Relaxed structures from a DFT study of gaseous CHF2OCH3; name: difluoromethyl methyl ether

They can include metastable forms and fragments. An ion may have rearranged or come apart. Learned potentials proposed many of the starting structures.

The neutral form of the molecule with SMILES COC(F)F (2 C, 2 F, 4 H and 1 O atoms, singlet), relaxed in ωB97X-D3(BJ):
9
pbc="F F F"
C 1.173 -0.022 -0.216
O 0.142 -0.384 0.714
C -1.113 -0.055 0.35
F -1.251 1.29 0.158
F -1.467 -0.63 -0.836
H 1.193 1.059 -0.367
H 2.105 -0.349 0.24
H 1.027 -0.532 -1.17
H -1.808 -0.378 1.126

The cation of the molecule with SMILES COC(F)F (2 C, 2 F, 4 H and 1 O atoms, charge +1, doublet), relaxed in ωB97X-D3(BJ):
9
pbc="F F F"
C 1.124 -0.359 -0.149
O -0.043 -0.549 0.54
C -1.224 0.354 0.202
F -0.79 1.575 0.384
F -1.483 0.112 -1.057
H 1.108 0.443 -0.884
H 1.921 -0.265 0.629
H 1.398 -1.362 -0.556
H -2.012 0.05 0.891

The anion of the molecule with SMILES COC(F)F (2 C, 2 F, 4 H and 1 O atoms, charge -1, doublet), relaxed in ωB97X-D3(BJ):
9
pbc="F F F"
C 1.552 -1.653 0.177
O -1.205 0.126 0.49
C -1.257 1.258 -0.002
F -0.063 1.642 -0.785
F -2.292 1.439 -1.034
H 0.65 -1.048 0.235
H 1.6 -2.633 0.639
H 2.424 -1.288 -0.352
H -1.408 2.156 0.63

The neutral form of the molecule with SMILES CO[CH]F (2 C, 1 F, 4 H and 1 O atoms, doublet), relaxed in ωB97X-D3(BJ):
8
pbc="F F F"
C -0.049 1.003 -0.278
O 0.773 -0.132 0.01
C 0.15 -1.171 0.578
F -0.969 -1.583 -0.074
H -0.788 0.761 -1.044
H 0.622 1.779 -0.641
H -0.556 1.341 0.631
H 0.817 -1.997 0.818

The cation of the molecule with SMILES CO[CH]F (2 C, 1 F, 4 H and 1 O atoms, charge +1, singlet), relaxed in ωB97X-D3(BJ):
8
pbc="F F F"
C -0.318 0.862 -0.585
O 0.751 0.051 0.096
C 0.504 -0.993 0.698
F -0.679 -1.453 0.782
H -0.735 0.243 -1.376
H 0.226 1.718 -0.967
H -1.052 1.133 0.171
H 1.302 -1.561 1.182

The anion of the molecule with SMILES CO[CH]F (2 C, 1 F, 4 H and 1 O atoms, charge -1, singlet), relaxed in ωB97X-D3(BJ):
8
pbc="F F F"
C -0.144 0.709 -0.319
O 1.229 -0.612 1.137
C 0.158 -0.571 0.474
F 0.14 -1.642 -0.747
H 0.716 0.936 -0.955
H -1.04 0.603 -0.939
H -0.287 1.536 0.387
H -0.772 -0.958 0.962

The neutral form of the molecule with SMILES [CH2]OC(F)F (2 C, 2 F, 3 H and 1 O atoms, doublet), relaxed in ωB97X-D3(BJ):
8
pbc="F F F"
C 1.31 0.014 -0.261
O 0.338 -0.413 0.61
C -0.958 -0.153 0.268
F -1.274 -0.711 -0.925
F -1.171 1.182 0.134
H 2.31 -0.142 0.115
H 1.055 0.773 -0.987
H -1.61 -0.55 1.046

The cation of the molecule with SMILES [CH2]OC(F)F (2 C, 2 F, 3 H and 1 O atoms, charge +1, singlet), relaxed in ωB97X-D3(BJ):
8
pbc="F F F"
C 1.325 0.132 -0.099
O 0.399 -0.609 0.254
C -1.073 -0.172 0.154
F -1.57 -0.971 -0.74
F -1.088 1.078 -0.244
H 2.332 -0.281 -0.013
H 1.136 1.142 -0.473
H -1.462 -0.318 1.162

The anion of the molecule with SMILES [CH2]OC(F)F (2 C, 2 F, 3 H and 1 O atoms, charge -1, singlet), relaxed in ωB97X-D3(BJ):
8
pbc="F F F"
C 1.181 0.461 -0.625
O 0.35 -0.093 0.537
C -0.925 -0.167 0.276
F -1.678 0.167 1.403
F -1.348 -1.485 0.011
H 1.908 1.093 -0.086
H 1.759 -0.424 -0.95
H -1.248 0.448 -0.567
